Relaxed structures from a DFT study of an O vacancy holding one H in amorphous In-Ga-Zn oxide (In:Ga:Zn = 1:1:2)

They can include metastable forms and reference structures, such as a clean host or a free molecule. Learned potentials proposed many of the starting structures, and made any amorphous part.

A periodic cell (Ga18HIn18O89Zn36, charge +1), relaxed in r2SCAN:
162
Lattice="12.8108 0 0 0 12.8108 0 0 0 12.8108" pbc="T T T"
Ga 1.469 0.199 0.041
O 10.582 0.203 0.015
Zn 0.285 4.26 0.314
O 6.795 5.17 0.271
O 11.952 5.854 0.349
Ga 3.257 3.194 0.535
Zn 7.355 7.062 0.545
O 3.847 9.063 0.477
O 8.695 10.325 0.62
O 2.428 1.601 0.73
O 2.105 4.64 0.717
Zn 1.923 8.561 0.735
In 4.332 11.266 0.729
Ga 9.093 12.123 0.744
O 5.043 0.461 0.952
O 12.051 2.684 1.042
Ga 6.772 0.839 1.131
O 4.47 6.086 1.421
Ga 11.471 9.875 1.377
O 0.523 12.504 1.54
O 7.148 2.629 1.643
Ga 10.486 3.536 1.619
O 10.78 8.242 1.925
In 11.556 0.693 1.992
In 5.921 4.477 2.037
Ga 2.734 5.798 2.024
Zn 4.975 8.325 1.958
O 4.305 3.19 2.111
Zn 11.513 6.424 2.138
O 0.443 9.579 2.066
Zn 7.553 9.912 2.13
Zn 3.622 0.979 2.243
O 1.837 7.377 2.223
O 7.009 7.945 2.17
O 5.686 10.377 2.216
O 10.717 11.402 2.191
O 8.016 12.722 2.178
O 9.944 2.031 2.488
O 3.314 11.773 2.516
O 10.308 4.995 2.677
In 1.371 11.25 2.978
In 8.151 1.788 3.438
O 7.04 5.305 3.527
Ga 0.639 8.227 3.511
O 2.5 4.879 3.599
Zn 9.94 8.421 3.608
Zn 4.828 11.103 3.664
O 12.675 6.42 3.833
O 4.837 8.087 3.904
O 8.595 9.832 3.905
Zn 9.824 11.454 3.864
O 12.047 0.65 4.028
Zn 3.646 3.386 3.98
O 3.089 1.539 4.07
Zn 9.033 5.053 4.082
In 6.855 7.372 4.253
O 6.326 0.853 4.364
O 1.979 9.28 4.396
Ga 0.999 5.109 4.598
O 11.911 8.694 4.614
O 9.093 0.296 4.73
O 0.274 3.407 4.69
O 9.288 6.942 4.705
In 1.071 1.356 4.759
O 1.446 12.073 4.832
O 8.335 3.358 4.988
Ga 3.415 8.257 5.014
Zn 4.528 0.778 5.228
Zn 6.65 4.273 5.246
Zn 10.811 0.934 5.37
O 4.445 11.557 5.412
O 4.812 3.768 5.478
Ga 7.464 0.106 5.606
O 2.832 6.663 5.61
In 11.331 6.663 5.682
O 10.28 10.772 5.696
O 6.936 8.92 5.921
Ga 8.546 9.958 5.861
H 7.383 11.351 5.95
Zn 4.403 5.656 6.026
O 6.308 6.136 5.986
Ga 11.705 9.712 6.161
In 2.379 10.856 6.161
O 0.458 5.532 6.383
Zn 5.509 10.271 6.529
O 3.762 9.264 6.62
In 12.301 3.485 6.661
O 10.626 4.979 6.689
O 0.841 1.645 6.777
O 10.607 2.019 6.885
Zn 8.732 2.667 6.855
O 0.383 10.356 6.985
O 7.455 1.172 7.057
O 4.173 1.263 7.075
O 11.059 8.211 7.127
Zn 1.958 6.288 7.347
Zn 6.876 7.46 7.278
Zn 4.203 3.201 7.405
O 3.577 5 7.746
O 8.804 9.833 7.741
Zn 2.31 1.057 7.849
Zn 9.451 5.383 8.136
O 5.755 11.254 8.193
O 2.356 11.797 8.177
In 5.871 0.742 8.368
O 8.315 3.813 8.407
O 8.494 7.061 8.441
Ga 9.815 8.437 8.474
Zn 3.884 8.616 8.493
Ga 0.528 11.334 8.54
Zn 11.36 1.425 8.598
O 12.45 3.167 8.718
O 2.273 7.591 8.684
O 5.553 7.61 8.7
O 5.44 2.804 8.953
O 12.058 12.535 8.993
Zn 4.499 5.929 9.127
In 7.774 10.936 9.159
O 2.514 2.112 9.438
Zn 4.04 11.486 9.356
Ga 6.852 3.747 9.589
O 7.401 0.061 9.698
In 12.345 4.828 9.866
O 10.266 5.127 10.083
O 10.555 8.527 10.124
O 4.69 0.318 10.183
Zn 9.481 3.349 10.222
O 6.191 5.376 10.155
In 7.176 7.301 10.215
O 3.769 9.686 10.194
O 0.36 10.442 10.157
Zn 0.889 2.141 10.28
O 0.147 6.676 10.269
O 10.413 1.695 10.361
Ga 1.92 7.141 10.441
O 7.632 9.306 10.379
Zn 4.116 2.228 10.461
O 9.576 11.42 10.597
Zn 8.898 0.571 10.835
O 3.427 6.192 10.779
O 7.724 2.875 10.944
Zn 12.352 8.66 10.851
In 11.611 11.839 11.041
Zn 2.045 10.266 11.117
Zn 6.179 12.488 11.286
O 0.005 3.482 11.369
O 0.246 0.625 11.523
Ga 4.895 9.161 11.65
In 9.342 9.482 11.628
O 1.424 8.46 11.699
O 4.381 3.48 11.937
O 5.841 7.599 11.895
Zn 11.516 1.982 12.028
O 8.71 7.271 11.979
O 5.651 10.784 11.991
In 4.91 5.586 12.074
In 10.219 5.878 12.079
O 11.457 9.96 12.338
O 7.711 0.279 12.424
O 2.541 11.599 12.375
Zn 7.796 3.499 12.736
O 9.693 3.944 12.775

A periodic cell (Ga18HIn18O89Zn36, charge +1), relaxed in HSE06:
162
Lattice="12.8108 0 0 0 12.8108 0 0 0 12.8108" pbc="T T T"
Ga 1.467 0.194 0.049
O 10.582 0.196 0.024
Zn 0.261 4.256 0.313
O 6.774 5.172 0.279
O 11.916 5.845 0.334
Ga 3.248 3.201 0.541
Zn 7.337 7.066 0.538
O 3.837 9.074 0.47
O 8.699 10.329 0.609
O 2.442 1.595 0.712
O 2.079 4.622 0.742
Zn 1.918 8.553 0.728
In 4.324 11.277 0.715
Ga 9.099 12.122 0.75
O 5.053 0.448 0.974
O 12.031 2.675 1.045
Ga 6.777 0.833 1.137
O 4.45 6.063 1.414
Ga 11.472 9.876 1.379
Ga 10.467 3.519 1.617
O 0.525 12.519 1.553
O 7.138 2.622 1.656
O 10.789 8.251 1.941
In 11.555 0.692 1.996
In 5.908 4.479 2.033
Ga 2.719 5.791 2.029
Zn 4.974 8.37 1.958
O 4.298 3.203 2.113
Zn 11.495 6.419 2.13
O 0.442 9.588 2.078
Zn 7.556 9.913 2.126
Zn 3.61 0.978 2.239
O 1.823 7.37 2.214
O 6.998 7.948 2.174
O 5.683 10.387 2.193
O 10.722 11.402 2.194
O 8.021 12.723 2.179
O 9.938 2.019 2.495
O 3.297 11.765 2.495
O 10.292 4.983 2.655
In 1.363 11.255 2.975
In 8.15 1.784 3.442
O 7.021 5.322 3.512
Ga 0.637 8.226 3.512
O 2.48 4.886 3.61
Zn 9.958 8.417 3.631
Zn 4.804 11.106 3.638
O 12.662 6.418 3.823
O 4.827 8.134 3.904
O 8.6 9.827 3.903
Zn 9.819 11.451 3.865
O 12.058 0.66 4.022
Zn 3.63 3.39 3.979
O 3.083 1.54 4.072
Zn 9.025 5.068 4.062
In 6.808 7.382 4.242
O 6.346 0.866 4.384
O 1.974 9.277 4.397
Ga 0.954 5.084 4.568
O 11.928 8.679 4.634
O 9.099 0.298 4.733
O 0.24 3.391 4.693
O 9.345 6.923 4.72
In 1.07 1.353 4.764
O 1.45 12.072 4.821
O 8.332 3.362 4.978
Ga 3.412 8.277 5.024
Zn 4.532 0.778 5.231
Zn 6.651 4.285 5.226
Zn 10.811 0.962 5.351
O 4.439 11.558 5.39
O 4.82 3.77 5.466
Ga 7.48 0.116 5.617
O 2.879 6.682 5.622
In 11.341 6.661 5.702
O 10.279 10.746 5.691
O 6.941 8.921 5.908
Ga 8.548 9.952 5.854
Zn 4.42 5.65 6.034
O 6.321 6.152 5.967
H 7.384 11.355 5.952
Ga 11.709 9.702 6.169
In 2.369 10.867 6.157
O 0.475 5.527 6.356
Zn 5.505 10.29 6.514
O 3.751 9.294 6.622
In 12.319 3.491 6.675
O 10.671 4.996 6.742
O 0.881 1.675 6.767
O 10.622 2.032 6.879
Zn 8.741 2.676 6.855
O 0.378 10.372 6.981
O 7.475 1.166 7.074
O 4.203 1.259 7.085
O 11.065 8.212 7.14
Zn 1.981 6.271 7.326
Zn 6.887 7.462 7.274
Zn 4.241 3.201 7.395
O 3.603 4.993 7.748
O 8.801 9.829 7.736
Zn 2.333 1.065 7.854
Zn 9.46 5.385 8.163
O 5.769 11.258 8.184
O 2.354 11.798 8.166
In 5.896 0.749 8.382
O 8.311 3.823 8.409
O 8.495 7.068 8.453
Ga 9.815 8.44 8.478
Zn 3.881 8.621 8.489
Ga 0.531 11.34 8.537
Zn 11.354 1.429 8.599
O 12.461 3.171 8.724
O 2.298 7.558 8.685
O 5.558 7.618 8.694
O 5.457 2.806 8.953
O 12.08 12.548 9.002
Zn 4.489 5.943 9.14
In 7.764 10.917 9.142
Zn 4.052 11.498 9.342
O 2.516 2.089 9.461
Ga 6.85 3.769 9.589
O 7.419 0.028 9.696
In 12.329 4.81 9.89
O 10.265 5.11 10.108
O 10.553 8.531 10.125
O 0.359 10.441 10.148
O 4.718 0.323 10.174
Zn 9.458 3.336 10.236
O 6.192 5.394 10.159
O 0.159 6.648 10.245
In 7.165 7.317 10.214
O 3.768 9.698 10.188
Zn 0.884 2.13 10.283
O 10.404 1.692 10.36
Ga 1.918 7.125 10.434
O 7.651 9.308 10.376
Zn 4.126 2.233 10.458
O 9.608 11.406 10.592
Zn 8.921 0.524 10.837
O 3.424 6.189 10.797
Zn 12.353 8.65 10.839
O 7.699 2.895 10.945
In 11.628 11.823 11.037
Zn 2.041 10.256 11.115
Zn 6.196 12.482 11.286
O -0.001 3.467 11.373
O 0.242 0.606 11.534
Ga 4.878 9.166 11.649
In 9.353 9.488 11.623
O 1.424 8.447 11.687
O 4.366 3.494 11.944
O 5.829 7.608 11.885
Zn 11.517 1.959 12.03
O 8.705 7.267 11.981
O 5.632 10.786 11.982
In 4.905 5.588 12.078
In 10.18 5.857 12.091
O 11.461 9.961 12.343
O 7.715 0.281 12.431
O 2.531 11.596 12.375
Zn 7.772 3.495 12.742
O 9.667 3.934 12.783

A periodic cell (Ga18HIn18O89Zn36, net moment 1 μB), relaxed in r2SCAN:
162
Lattice="12.8108 0 0 0 12.8108 0 0 0 12.8108" pbc="T T T"
Ga 1.473 0.201 0.016
O 10.618 0.122 0.114
Zn 0.218 4.335 0.175
O 6.777 5.192 0.272
O 11.936 5.932 0.383
Ga 3.245 3.221 0.513
Zn 7.288 7.095 0.541
O 3.796 9.09 0.47
O 8.695 10.343 0.587
O 2.427 1.617 0.663
O 2.045 4.621 0.66
Zn 1.849 8.579 0.721
In 4.339 11.282 0.729
Ga 9.034 12.143 0.708
O 5.041 0.488 0.851
O 12.06 2.674 0.941
Ga 6.759 0.899 1.05
O 4.427 6.003 1.337
Ga 10.473 3.449 1.526
Ga 11.397 9.812 1.513
O 0.549 12.514 1.542
O 7.131 2.655 1.634
Ga 2.697 5.8 1.953
Zn 4.922 8.482 1.984
O 0.457 9.58 2.023
In 11.532 0.6 2.053
O 4.311 3.164 2.082
In 5.906 4.521 2.063
O 6.882 7.958 2.147
O 10.791 8.156 2.054
Zn 7.593 9.882 2.143
O 7.936 12.726 2.115
Zn 3.629 1.035 2.183
Zn 11.531 6.357 2.243
O 1.75 7.338 2.157
O 5.706 10.435 2.238
O 9.885 1.944 2.349
O 10.756 11.334 2.397
O 3.356 11.862 2.507
O 10.316 4.893 2.599
In 1.432 11.224 2.948
In 8.163 1.684 3.429
O 2.564 4.905 3.543
O 7.054 5.392 3.532
Ga 0.592 8.243 3.475
Zn 5.073 11.536 3.611
O 4.657 7.926 3.818
Zn 9.933 8.3 3.801
O 8.613 9.663 3.783
O 12.728 6.461 3.949
O 12.027 0.911 4.033
Zn 3.649 3.39 3.952
Zn 9.023 5.017 3.98
Zn 9.671 11.215 4.043
O 3.102 1.543 4.051
O 6.21 0.565 4.261
In 6.694 7.489 4.264
O 1.941 9.283 4.341
O 11.898 8.829 4.559
O 9.033 0.188 4.729
In 1.102 1.357 4.716
O 0.474 3.482 4.741
Ga 1.163 5.226 4.672
O 9.647 6.659 4.846
O 1.333 12.045 4.81
O 8.31 3.294 4.898
Ga 3.33 8.245 4.999
Zn 4.49 0.809 5.273
Zn 6.702 4.317 5.282
Zn 10.838 0.627 5.45
O 4.838 3.742 5.447
O 4.352 11.585 5.385
O 2.74 6.612 5.581
Ga 7.382 12.685 5.575
In 11.453 6.609 5.914
O 6.694 8.834 5.89
H 7.249 11.18 5.937
O 10.822 11.298 5.931
Zn 4.375 5.641 5.966
O 6.262 6.104 5.997
Ga 11.882 9.766 6.11
In 2.409 10.908 6.13
Zn 5.502 10.259 6.328
O 0.5 5.504 6.459
In 12.407 3.37 6.628
O 3.692 9.242 6.582
O 0.875 1.574 6.758
O 10.625 2.02 6.818
Zn 8.7 2.552 6.777
O 7.339 1.131 6.909
O 4.148 1.283 7.104
O 11.157 8.329 7.135
O 0.572 10.199 7.056
Zn 6.805 7.506 7.243
Zn 4.272 3.221 7.385
O 10.961 5.168 7.443
Zn 1.991 6.284 7.398
O 3.601 5.005 7.725
Ga 10.198 11.727 7.683
Zn 2.309 1.084 7.904
O 9.208 10.172 8.005
O 8.056 3.913 8.056
O 5.58 11.204 8.116
Zn 9.223 5.401 8.222
O 2.317 11.855 8.224
In 5.871 0.737 8.345
O 8.478 7.216 8.4
Ga 9.894 8.49 8.472
Zn 3.871 8.652 8.459
Ga 0.537 11.28 8.544
Zn 11.334 1.464 8.624
O 11.785 12.317 8.575
O 12.498 3.097 8.688
O 2.275 7.597 8.704
O 5.529 7.635 8.732
O 5.452 2.785 8.96
In 7.453 10.759 8.959
Zn 4.513 5.943 9.114
In 12.004 4.972 9.446
Zn 3.966 11.514 9.375
O 2.544 2.099 9.514
Ga 6.902 3.756 9.494
O 7.407 12.714 9.614
O 6.216 5.372 10.124
O 4.728 0.307 10.172
Zn 0.981 2.651 10.197
O 10.029 5.141 10.169
O 0.094 6.608 10.226
In 7.171 7.3 10.211
O 10.561 8.435 10.174
O 3.735 9.698 10.187
O 0.316 10.511 10.206
O 10.434 1.638 10.376
Ga 1.869 7.053 10.421
O 7.601 9.317 10.357
Zn 4.184 2.209 10.487
Zn 8.936 0.427 10.695
Zn 9.609 3.328 10.718
O 3.388 6.115 10.749
O 9.744 11.416 10.663
O 7.725 2.893 10.88
Zn 12.335 8.578 10.918
Zn 2.028 10.235 11.126
O 12.6 3.664 11.213
In 11.667 11.727 11.342
Zn 6.213 12.44 11.261
O 0.242 0.538 11.473
Ga 4.848 9.156 11.643
In 9.327 9.5 11.596
O 1.401 8.415 11.659
O 4.408 3.471 11.938
O 5.794 7.597 11.861
Zn 11.676 1.91 11.972
In 4.9 5.575 12.045
O 8.663 7.321 11.999
O 5.64 10.763 11.981
In 10.221 5.976 12.118
O 7.737 0.318 12.35
O 11.457 9.843 12.449
O 2.535 11.583 12.37
Zn 7.694 3.521 12.699
O 9.632 3.97 12.719

A periodic cell (Ga18HIn18O89Zn36, net moment 1 μB), relaxed in HSE06:
162
Lattice="12.8108 0 0 0 12.8108 0 0 0 12.8108" pbc="T T T"
Ga 1.475 0.19 0.04
O 10.614 0.106 0.139
Zn 0.199 4.349 0.165
O 6.759 5.193 0.27
O 11.891 5.933 0.355
Ga 3.237 3.224 0.524
Zn 7.255 7.101 0.537
O 3.799 9.108 0.474
O 8.693 10.346 0.583
O 2.435 1.611 0.655
O 2.022 4.602 0.688
Zn 1.861 8.574 0.721
In 4.339 11.298 0.724
Ga 9.021 12.142 0.697
O 5.048 0.484 0.871
O 12.049 2.679 0.924
Ga 6.761 0.899 1.052
O 4.41 5.95 1.327
Ga 10.466 3.435 1.515
Ga 11.41 9.806 1.534
O 7.131 2.65 1.634
O 0.562 12.519 1.572
In 5.898 4.507 2.047
Ga 2.689 5.786 1.963
Zn 4.936 8.559 2.002
O 0.466 9.578 2.047
In 11.531 0.581 2.058
O 4.306 3.162 2.09
O 10.801 8.165 2.085
O 7.946 12.742 2.109
Zn 3.611 1.032 2.187
Zn 11.501 6.351 2.22
O 1.764 7.334 2.152
O 6.878 7.962 2.159
Zn 7.614 9.878 2.162
O 5.724 10.465 2.224
O 9.905 1.941 2.368
O 10.788 11.323 2.418
O 3.354 11.854 2.501
O 10.276 4.891 2.559
In 1.441 11.219 2.962
In 8.178 1.677 3.422
O 7.03 5.384 3.514
Ga 0.603 8.225 3.477
O 2.537 4.896 3.559
Zn 5.094 11.573 3.599
O 4.64 7.959 3.808
Zn 9.929 8.287 3.822
O 8.64 9.674 3.791
O 12.716 6.441 3.891
O 12.034 0.872 4.032
Zn 3.639 3.385 3.955
Zn 9.017 5.016 3.969
O 3.079 1.542 4.059
Zn 9.708 11.213 4.066
O 6.21 0.555 4.268
In 6.64 7.467 4.257
O 1.936 9.278 4.344
Ga 1.078 5.167 4.606
O 11.926 8.753 4.622
O 9.031 0.195 4.732
In 1.087 1.345 4.721
O 0.38 3.451 4.711
O 1.352 12.043 4.816
O 8.3 3.285 4.881
O 9.677 6.633 4.852
Ga 3.332 8.263 5.01
Zn 4.473 0.796 5.278
Zn 6.688 4.308 5.252
Zn 10.824 0.666 5.438
O 4.833 3.732 5.445
O 4.345 11.578 5.373
O 2.793 6.635 5.593
Ga 7.386 12.696 5.582
In 11.465 6.634 5.918
O 6.671 8.82 5.864
O 10.832 11.27 5.921
Zn 4.384 5.628 5.979
O 6.273 6.098 5.98
H 7.276 11.187 5.958
Ga 11.893 9.748 6.133
In 2.406 10.911 6.139
Zn 5.499 10.264 6.324
O 0.499 5.504 6.397
In 12.406 3.382 6.63
O 3.683 9.267 6.59
O 0.916 1.631 6.746
O 10.63 2.046 6.816
Zn 8.692 2.566 6.773
O 7.339 1.138 6.914
O 4.173 1.271 7.115
O 0.578 10.203 7.067
Zn 6.809 7.503 7.229
O 11.156 8.329 7.165
Zn 4.287 3.212 7.389
Zn 2.005 6.267 7.357
O 10.987 5.207 7.462
O 3.608 4.991 7.731
Ga 10.207 11.725 7.655
Zn 2.328 1.081 7.9
O 9.218 10.182 8.024
O 8.07 3.93 8.064
O 5.603 11.206 8.115
Zn 9.237 5.419 8.226
O 2.308 11.862 8.225
In 5.893 0.743 8.354
O 8.474 7.228 8.411
Ga 9.89 8.497 8.492
Zn 3.862 8.648 8.457
Ga 0.53 11.286 8.55
O 11.795 12.333 8.524
Zn 11.335 1.473 8.622
O 12.494 3.127 8.678
O 2.293 7.557 8.697
O 5.528 7.634 8.72
O 5.474 2.785 8.958
In 7.462 10.759 8.952
Zn 4.496 5.95 9.124
Zn 3.981 11.519 9.358
O 2.565 2.119 9.499
Ga 6.905 3.778 9.489
In 11.99 4.988 9.455
O 7.424 12.701 9.613
Zn 1.016 2.725 10.148
O 6.215 5.385 10.125
O 4.747 0.312 10.159
O 10.032 5.134 10.178
O 0.104 6.607 10.212
In 7.147 7.319 10.205
O 10.553 8.439 10.192
O 3.731 9.707 10.184
O 0.306 10.523 10.21
O 7.613 9.322 10.348
O 10.44 1.642 10.378
Ga 1.871 7.052 10.414
Zn 4.199 2.216 10.481
Zn 8.959 0.404 10.694
Zn 9.594 3.318 10.717
O 9.771 11.407 10.696
O 3.378 6.108 10.764
O 7.711 2.91 10.874
Zn 12.334 8.569 10.924
Zn 2.021 10.239 11.124
O 12.621 3.673 11.196
Zn 6.226 12.437 11.253
In 11.673 11.703 11.399
O 0.233 0.496 11.509
Ga 4.832 9.167 11.647
In 9.323 9.497 11.602
O 1.409 8.412 11.655
O 5.774 7.605 11.849
O 4.389 3.478 11.945
Zn 11.713 1.912 11.952
In 4.891 5.572 12.045
O 8.645 7.319 12.002
O 5.622 10.772 11.974
In 10.17 5.955 12.123
O 7.736 0.322 12.35
O 2.532 11.578 12.381
O 11.464 9.832 12.473
Zn 7.681 3.525 12.695
O 9.617 3.955 12.713

A periodic cell (Ga18HIn18O89Zn36, charge -1), relaxed in r2SCAN:
162
Lattice="12.8108 0 0 0 12.8108 0 0 0 12.8108" pbc="T T T"
Ga 1.477 0.206 0.052
Zn 0.252 4.283 0.314
O 6.828 5.181 0.287
O 11.925 5.877 0.384
Ga 3.252 3.223 0.531
O 3.876 9.09 0.51
Zn 7.332 7.1 0.554
O 8.724 10.315 0.619
O 2.451 1.612 0.687
O 2.07 4.633 0.734
Zn 1.932 8.609 0.74
In 4.374 11.293 0.786
Ga 9.143 12.114 0.77
O 5.062 0.493 0.91
O 12.057 2.671 1.024
Ga 6.797 0.832 1.11
O 4.468 5.98 1.349
Ga 11.447 9.852 1.385
Ga 10.459 3.479 1.564
O 0.554 12.551 1.578
O 7.136 2.609 1.675
In 5.905 4.444 2.031
Ga 2.741 5.834 1.996
O 10.79 8.225 1.984
O 0.456 9.601 2.012
In 11.574 0.7 2.059
O 4.286 3.146 2.117
Zn 5.009 8.531 2.067
Zn 3.634 1.016 2.233
O 9.819 1.924 2.245
Zn 11.487 6.386 2.219
O 1.816 7.39 2.185
O 7.016 7.981 2.193
Zn 7.605 9.969 2.193
O 10.724 11.416 2.191
O 7.981 12.655 2.166
O 5.726 10.442 2.259
O 3.394 11.836 2.575
O 10.349 4.881 2.686
In 1.457 11.236 2.945
In 8.185 1.671 3.479
O 7.054 5.248 3.523
Ga 0.611 8.263 3.483
O 2.566 4.981 3.6
Zn 9.964 8.413 3.713
Zn 5.092 11.447 3.803
O 12.73 6.466 3.89
O 4.729 7.824 3.86
Zn 9.918 11.451 3.94
Zn 3.532 3.393 3.958
O 8.713 9.891 3.959
O 11.914 1.048 4.075
O 3.014 1.552 4.056
Zn 9.072 4.958 4.106
In 6.773 7.253 4.224
O 1.982 9.291 4.345
O 6.213 0.432 4.384
O 11.912 8.804 4.575
O 9.522 6.782 4.654
O 9.087 0.3 4.754
In 1.026 1.346 4.761
Ga 1.163 5.296 4.754
O 1.079 12.006 4.778
O 0.571 3.528 4.877
H 5.786 10.197 4.863
O 8.292 3.284 4.968
Ga 3.398 8.274 5.014
Zn 6.603 4.187 5.25
Zn 4.474 0.914 5.293
O 4.746 3.694 5.46
O 3.969 11.835 5.474
Zn 10.933 0.438 5.647
O 2.72 6.671 5.622
In 11.369 6.658 5.743
O 10.769 11.28 5.711
Ga 7.514 12.564 5.656
O 7.259 8.499 5.815
Ga 8.066 10.15 5.809
Zn 4.304 5.601 5.971
O 6.209 5.991 6.009
Ga 11.759 9.828 6.122
In 2.222 10.911 6.121
Zn 5.263 10.61 6.361
O 0.407 5.657 6.503
In 12.255 3.422 6.63
O 3.709 9.301 6.587
O 10.638 4.919 6.713
O 0.745 1.485 6.804
Zn 8.746 2.507 6.817
O 7.374 1.101 6.926
O 10.625 1.911 6.898
O 4.126 1.353 7.147
O 11.063 8.306 7.057
O 0.451 10.239 7.103
Zn 6.873 7.329 7.256
Zn 1.913 6.392 7.431
Zn 4.13 3.25 7.489
O 8.83 9.909 7.615
O 3.532 5.048 7.755
Zn 2.272 1.057 7.867
Zn 9.441 5.335 8.13
O 5.686 11.29 8.131
O 2.326 11.834 8.249
In 5.868 0.774 8.335
O 8.333 3.743 8.382
O 8.524 7.044 8.438
Ga 9.791 8.489 8.376
Zn 3.946 8.701 8.453
Zn 11.391 1.413 8.621
Ga 0.534 11.322 8.593
O 12.486 3.165 8.701
O 5.569 7.615 8.679
O 2.342 7.663 8.736
O 5.452 2.83 8.969
In 7.779 10.956 9.041
O 12.033 12.496 9.021
Zn 4.502 5.971 9.115
Zn 4.015 11.528 9.338
O 2.533 2.165 9.436
Ga 6.884 3.756 9.574
O 7.407 0.059 9.66
In 12.345 4.843 9.821
O 10.54 8.568 10.046
O 10.271 5.132 10.089
O 6.219 5.393 10.135
O 4.714 0.334 10.187
O 0.174 6.687 10.245
In 7.194 7.33 10.189
O 3.804 9.717 10.21
O 0.371 10.443 10.218
Zn 0.914 2.186 10.293
Zn 9.497 3.352 10.283
O 7.619 9.348 10.312
O 10.427 1.695 10.378
Zn 4.139 2.227 10.474
Ga 1.95 7.159 10.465
O 9.581 11.42 10.56
Zn 8.92 0.537 10.812
O 3.434 6.165 10.781
Zn 12.337 8.658 10.821
O 7.72 2.89 10.956
Zn 2.077 10.27 11.139
In 11.612 11.823 11.068
Zn 6.21 12.481 11.27
O 12.803 3.515 11.357
O 0.287 0.631 11.507
In 9.326 9.505 11.583
O 1.442 8.463 11.707
Ga 4.918 9.192 11.673
O 4.397 3.486 11.943
O 5.858 7.618 11.875
Zn 11.551 1.942 12.032
O 8.702 7.302 11.971
O 5.678 10.805 12.024
In 4.949 5.584 12.056
In 10.215 5.907 12.083
O 11.434 9.916 12.336
O 7.755 0.282 12.412
O 2.542 11.577 12.443
O 9.686 3.96 12.73
O 10.638 0.148 12.799
Zn 7.792 3.489 12.759

A periodic cell (Ga18HIn18O89Zn36, charge -1), relaxed in HSE06:
162
Lattice="12.8108 0 0 0 12.8108 0 0 0 12.8108" pbc="T T T"
Ga 1.482 0.201 0.066
Zn 0.235 4.286 0.307
O 6.807 5.186 0.293
O 11.892 5.873 0.367
Ga 3.247 3.228 0.544
Zn 7.31 7.109 0.542
O 3.869 9.106 0.507
O 8.723 10.323 0.6
O 2.464 1.608 0.68
Zn 1.931 8.598 0.736
O 2.048 4.613 0.766
In 4.373 11.309 0.78
Ga 9.15 12.113 0.772
O 5.074 0.491 0.931
O 12.044 2.669 1.023
Ga 6.806 0.83 1.116
O 4.445 5.943 1.347
Ga 11.453 9.852 1.389
Ga 10.444 3.47 1.54
O 0.561 12.56 1.593
O 7.134 2.607 1.685
In 5.899 4.443 2.027
Ga 2.727 5.822 2.01
O 10.793 8.24 1.999
O 0.46 9.606 2.024
In 11.574 0.695 2.054
O 4.287 3.155 2.125
Zn 5.013 8.588 2.068
Zn 3.621 1.012 2.236
Zn 11.463 6.391 2.206
O 1.815 7.383 2.182
O 7.004 7.985 2.19
Zn 7.619 9.959 2.188
O 5.742 10.471 2.24
O 10.726 11.414 2.185
O 7.997 12.671 2.164
O 9.83 1.923 2.25
O 10.296 4.891 2.622
O 3.386 11.83 2.561
In 1.46 11.237 2.95
In 8.206 1.672 3.476
O 7.035 5.268 3.509
Ga 0.619 8.261 3.486
O 2.532 4.972 3.621
Zn 9.99 8.402 3.745
O 4.721 7.878 3.848
Zn 5.11 11.464 3.795
O 12.711 6.466 3.855
Zn 9.924 11.447 3.939
Zn 3.538 3.395 3.961
O 8.729 9.883 3.955
O 11.913 0.99 4.064
O 2.991 1.563 4.059
Zn 9.058 4.978 4.068
In 6.718 7.263 4.212
O 1.982 9.297 4.343
O 6.21 0.426 4.396
O 11.936 8.789 4.603
In 1.006 1.34 4.75
Ga 1.067 5.228 4.684
O 9.599 6.751 4.671
O 9.08 0.299 4.751
O 0.437 3.496 4.822
O 1.094 12.009 4.775
O 8.295 3.287 4.95
H 5.804 10.198 4.868
Ga 3.405 8.307 5.024
Zn 6.613 4.2 5.236
Zn 4.457 0.909 5.296
O 4.76 3.692 5.451
O 3.953 11.835 5.458
Zn 10.916 0.435 5.645
O 2.799 6.71 5.635
O 10.769 11.269 5.712
Ga 7.513 12.567 5.656
In 11.395 6.655 5.782
O 7.28 8.481 5.786
Ga 8.064 10.14 5.792
Zn 4.322 5.598 5.979
O 6.225 5.997 5.992
Ga 11.764 9.827 6.132
In 2.216 10.925 6.124
O 0.448 5.649 6.438
Zn 5.239 10.636 6.361
In 12.258 3.407 6.649
O 3.695 9.338 6.598
O 0.795 1.544 6.78
Zn 8.741 2.51 6.82
O 10.713 4.948 6.815
O 7.385 1.089 6.939
O 10.627 1.908 6.901
O 11.073 8.31 7.074
O 0.448 10.266 7.106
O 4.155 1.345 7.156
Zn 6.894 7.325 7.244
Zn 1.953 6.378 7.384
Zn 4.173 3.247 7.477
O 8.819 9.894 7.612
O 3.557 5.035 7.757
Zn 2.294 1.07 7.872
O 5.692 11.3 8.13
Zn 9.442 5.331 8.174
O 2.325 11.844 8.247
In 5.891 0.78 8.348
O 8.311 3.759 8.367
Ga 9.791 8.491 8.384
O 8.524 7.051 8.453
Zn 3.939 8.698 8.45
Zn 11.361 1.42 8.64
Ga 0.54 11.334 8.6
O 12.492 3.16 8.713
O 2.358 7.627 8.732
O 5.575 7.621 8.664
O 5.467 2.829 8.971
In 7.746 10.931 9.009
O 12.061 12.521 9.041
Zn 4.493 5.983 9.124
Zn 4.02 11.544 9.337
O 2.535 2.146 9.46
Ga 6.884 3.778 9.567
O 7.425 0.021 9.654
In 12.324 4.825 9.837
O 10.268 5.119 10.12
O 6.218 5.409 10.139
O 10.539 8.566 10.052
O 4.742 0.341 10.182
O 0.181 6.657 10.225
In 7.176 7.348 10.183
O 3.8 9.728 10.205
O 0.372 10.445 10.216
Zn 0.911 2.176 10.296
O 7.636 9.352 10.305
O 10.413 1.694 10.391
Zn 9.482 3.349 10.371
Zn 4.149 2.234 10.473
Ga 1.945 7.14 10.453
O 9.621 11.408 10.563
Zn 8.938 0.488 10.809
O 3.431 6.165 10.795
Zn 12.339 8.653 10.817
O 7.687 2.909 10.957
Zn 2.074 10.259 11.144
In 11.63 11.812 11.075
Zn 6.228 12.476 11.27
O 12.799 3.505 11.358
O 0.29 0.615 11.524
In 9.335 9.514 11.574
O 1.442 8.447 11.697
Ga 4.899 9.2 11.675
O 5.841 7.628 11.863
Zn 11.564 1.918 12.035
O 4.381 3.498 11.954
O 8.694 7.303 11.971
O 5.658 10.81 12.018
In 4.94 5.585 12.059
In 10.181 5.903 12.094
O 11.441 9.914 12.343
O 7.76 0.287 12.417
O 2.54 11.577 12.443
O 9.663 3.948 12.708
O 10.645 0.14 12.807
Zn 7.761 3.492 12.762
